Relaxed structures from a DFT study of O3 adsorbed on Rh(111) precovered with 1.9 (EtCp) per nm²

They can include metastable forms and reference structures, such as a clean host or a free molecule. Learned potentials proposed many of the starting structures, and made any amorphous part.

A slab (C21H27O3Rh100), relaxed in rev-vdW-DF2 with the first 50 atoms held:
151
Lattice="13.4753 0 0 -6.7377 11.67 0 0 0 25" pbc="T T F"
Rh 0 1.556 6
Rh 2.695 1.556 6
Rh 5.39 1.556 6
Rh 8.085 1.556 6
Rh 10.78 1.556 6
Rh -1.347 3.89 6
Rh 1.348 3.89 6
Rh 4.043 3.89 6
Rh 6.738 3.89 6
Rh 9.433 3.89 6
Rh -2.695 6.224 6
Rh 0 6.224 6
Rh 2.695 6.224 6
Rh 5.39 6.224 6
Rh 8.085 6.224 6
Rh -4.043 8.558 6
Rh -1.347 8.558 6
Rh 1.348 8.558 6
Rh 4.043 8.558 6
Rh 6.738 8.558 6
Rh -5.39 10.892 6
Rh -2.695 10.892 6
Rh 0 10.892 6
Rh 2.695 10.892 6
Rh 5.39 10.892 6
Rh 1.348 0.778 8.2
Rh 4.043 0.778 8.2
Rh 6.738 0.778 8.2
Rh 9.433 0.778 8.2
Rh 12.128 0.778 8.2
Rh 0 3.112 8.2
Rh 2.695 3.112 8.2
Rh 5.39 3.112 8.2
Rh 8.085 3.112 8.2
Rh 10.78 3.112 8.2
Rh -1.347 5.446 8.2
Rh 1.348 5.446 8.2
Rh 4.043 5.446 8.2
Rh 6.738 5.446 8.2
Rh 9.433 5.446 8.2
Rh -2.695 7.78 8.2
Rh 0 7.78 8.2
Rh 2.695 7.78 8.2
Rh 5.39 7.78 8.2
Rh 8.085 7.78 8.2
Rh -4.043 10.114 8.2
Rh -1.347 10.114 8.2
Rh 1.348 10.114 8.2
Rh 4.043 10.114 8.2
Rh 6.738 10.114 8.2
Rh 5.393 0.001 10.352
Rh 8.092 0.007 10.355
Rh -1.339 2.333 10.367
Rh 1.339 2.337 10.365
Rh 4.034 2.335 10.352
Rh 9.438 2.34 10.369
Rh 6.739 2.356 10.376
Rh -0.002 4.686 10.384
Rh 2.695 4.677 10.368
Rh 5.401 4.666 10.365
Rh 8.084 4.67 10.375
Rh 10.775 4.665 10.363
Rh -1.34 6.987 10.375
Rh 1.347 7 10.375
Rh 4.044 6.998 10.373
Rh 6.747 7.005 10.377
Rh 9.423 6.997 10.376
Rh -5.395 9.346 10.365
Rh -2.69 9.326 10.355
Rh 0.015 9.323 10.366
Rh 2.689 9.33 10.363
Rh 5.385 9.343 10.379
Rh -4.056 11.663 10.369
Rh 4.061 11.66 10.379
Rh 6.736 11.668 10.376
Rh 5.372 1.545 12.521
Rh 8.071 1.529 12.516
Rh 2.719 1.567 12.508
Rh 10.764 1.566 12.513
Rh -1.359 3.888 12.524
Rh 1.348 3.869 12.514
Rh 4.037 3.88 12.513
Rh -2.685 6.233 12.509
Rh 5.367 6.228 12.509
Rh 6.737 8.548 12.505
Rh -4.028 8.568 12.511
Rh -1.37 8.575 12.507
Rh 4.052 8.571 12.509
Rh -2.681 10.885 12.515
Rh -0.006 10.903 12.51
Rh 2.684 10.897 12.518
Rh 0 1.566 12.609
Rh 9.432 3.879 12.598
Rh 2.696 6.203 12.606
Rh 6.726 3.877 12.718
Rh 8.088 6.239 12.688
Rh 1.353 8.576 12.668
Rh -5.37 10.889 12.674
Rh 5.375 10.899 12.748
Rh -0.01 6.217 12.753
C 0.053 0.964 14.635
C 8.934 4.17 14.631
C 2.194 6.502 14.636
C 1.238 0.081 14.674
C 8.781 5.638 14.682
C 7.382 5.96 14.725
C 2.106 7.974 14.661
C 0.723 8.366 14.713
C -5.94 10.384 14.715
C 12.338 0.082 14.778
H 7.859 1.467 14.785
H 5.309 1.834 14.844
C 7.565 3.601 14.755
H -1.409 4.11 14.837
C 6.628 4.692 14.752
C 0.799 5.996 14.782
C -0.087 7.133 14.754
C 6.059 10.387 14.76
H 10.698 1.469 14.929
H 2.818 10.897 14.891
H 2.21 0.423 15.036
H 2.931 8.6 15.003
H 1.098 3.891 15.065
H 9.569 6.292 15.062
H 6.973 6.884 15.139
H 0.359 9.314 15.111
H -5.345 9.556 15.105
H 0.072 1.899 15.204
H 9.737 3.692 15.204
H 5.618 4.629 15.161
H 2.993 6.004 15.2
H -1.098 7.129 15.164
H 5.499 9.547 15.176
C 7.381 2.263 15.414
C 11.124 0.612 15.501
C 0.556 4.726 15.559
C 5.954 1.862 15.749
C -0.899 4.355 15.796
C 3.289 11.283 15.821
H 5.927 0.859 16.2
H 7.995 2.296 16.335
H -1.461 5.176 16.266
H 9.239 0.09 16.421
H 11.484 1.068 16.443
H 3.674 10.424 16.393
H 5.495 2.569 16.457
H -0.996 3.483 16.457
H 1.059 4.86 16.538
O 10.033 2.911 17.512
O 8.644 4.66 17.58
O 9.769 4.119 17.983

A slab (C21H27O3Rh100, net moment 0.5 μB), relaxed in rev-vdW-DF2 with the first 50 atoms held:
151
Lattice="13.4753 0 0 -6.7377 11.67 0 0 0 25" pbc="T T F"
Rh 0 1.556 6
Rh 2.695 1.556 6
Rh 5.39 1.556 6
Rh 8.085 1.556 6
Rh 10.78 1.556 6
Rh -1.347 3.89 6
Rh 1.348 3.89 6
Rh 4.043 3.89 6
Rh 6.738 3.89 6
Rh 9.433 3.89 6
Rh -2.695 6.224 6
Rh 0 6.224 6
Rh 2.695 6.224 6
Rh 5.39 6.224 6
Rh 8.085 6.224 6
Rh -4.043 8.558 6
Rh -1.347 8.558 6
Rh 1.348 8.558 6
Rh 4.043 8.558 6
Rh 6.738 8.558 6
Rh -5.39 10.892 6
Rh -2.695 10.892 6
Rh 0 10.892 6
Rh 2.695 10.892 6
Rh 5.39 10.892 6
Rh 1.348 0.778 8.2
Rh 4.043 0.778 8.2
Rh 6.738 0.778 8.2
Rh 9.433 0.778 8.2
Rh 12.128 0.778 8.2
Rh 0 3.112 8.2
Rh 2.695 3.112 8.2
Rh 5.39 3.112 8.2
Rh 8.085 3.112 8.2
Rh 10.78 3.112 8.2
Rh -1.347 5.446 8.2
Rh 1.348 5.446 8.2
Rh 4.043 5.446 8.2
Rh 6.738 5.446 8.2
Rh 9.433 5.446 8.2
Rh -2.695 7.78 8.2
Rh 0 7.78 8.2
Rh 2.695 7.78 8.2
Rh 5.39 7.78 8.2
Rh 8.085 7.78 8.2
Rh -4.043 10.114 8.2
Rh -1.347 10.114 8.2
Rh 1.348 10.114 8.2
Rh 4.043 10.114 8.2
Rh 6.738 10.114 8.2
Rh 5.394 0 10.352
Rh 8.093 0.007 10.355
Rh -1.339 2.333 10.367
Rh 1.339 2.337 10.365
Rh 4.034 2.334 10.353
Rh 9.438 2.34 10.369
Rh 6.74 2.355 10.375
Rh -0.001 4.685 10.384
Rh 2.696 4.677 10.368
Rh 5.402 4.666 10.365
Rh 8.084 4.67 10.374
Rh 10.776 4.665 10.363
Rh -1.34 6.987 10.375
Rh 1.347 7 10.375
Rh 4.045 6.998 10.373
Rh 6.747 7.004 10.377
Rh 9.423 6.997 10.376
Rh -5.395 9.345 10.365
Rh -2.69 9.326 10.355
Rh 0.015 9.323 10.366
Rh 2.689 9.33 10.364
Rh 5.385 9.342 10.379
Rh -4.056 11.663 10.369
Rh 4.062 11.66 10.38
Rh 6.736 11.668 10.376
Rh 5.372 1.545 12.522
Rh 8.071 1.528 12.518
Rh 2.72 1.567 12.509
Rh 10.765 1.565 12.513
Rh -1.358 3.887 12.524
Rh 1.349 3.868 12.514
Rh 4.038 3.879 12.514
Rh -2.684 6.233 12.509
Rh 5.368 6.228 12.509
Rh 6.737 8.547 12.505
Rh -4.028 8.568 12.511
Rh -1.37 8.574 12.507
Rh 4.053 8.57 12.509
Rh -2.68 10.885 12.515
Rh -0.006 10.902 12.51
Rh 2.685 10.896 12.518
Rh 0.001 1.565 12.608
Rh 9.435 3.881 12.594
Rh 2.697 6.203 12.605
Rh 6.727 3.877 12.715
Rh 8.087 6.238 12.688
Rh 1.353 8.575 12.668
Rh -5.369 10.888 12.673
Rh 5.376 10.898 12.747
Rh -0.009 6.216 12.752
C 0.054 0.963 14.634
C 8.947 4.175 14.627
C 2.195 6.502 14.636
C 1.24 0.082 14.673
C 8.78 5.641 14.681
C 7.378 5.949 14.727
C 2.104 7.973 14.661
C 0.721 8.362 14.713
C -5.936 10.385 14.715
C 12.34 0.08 14.778
H 7.895 1.458 14.754
H 5.339 1.814 14.849
C 7.585 3.593 14.751
H -1.403 4.102 14.835
C 6.637 4.672 14.754
C 0.802 5.992 14.782
C -0.087 7.127 14.754
C 6.062 10.385 14.759
H 10.7 1.466 14.932
H 2.819 10.895 14.888
H 2.212 0.425 15.035
H 2.928 8.6 15.005
H 1.104 3.887 15.059
H 9.561 6.301 15.064
H 6.961 6.867 15.143
H 0.354 9.309 15.112
H -5.341 9.558 15.105
H 0.071 1.899 15.203
H 9.753 3.704 15.204
H 5.629 4.598 15.167
H 2.996 6.005 15.199
H -1.098 7.12 15.164
H 5.503 9.545 15.175
C 7.417 2.246 15.396
C 11.126 0.608 15.501
C 0.561 4.72 15.556
C 5.999 1.831 15.745
C -0.893 4.347 15.794
C 3.291 11.277 15.819
H 5.984 0.821 16.179
H 8.046 2.273 16.307
H -1.457 5.166 16.264
H 9.243 0.081 16.423
H 11.485 1.062 16.445
H 3.679 10.415 16.386
H 5.548 2.524 16.472
H -0.99 3.474 16.454
H 1.065 4.853 16.534
O 10.034 2.886 17.478
O 8.63 4.627 17.584
O 9.755 4.08 17.988
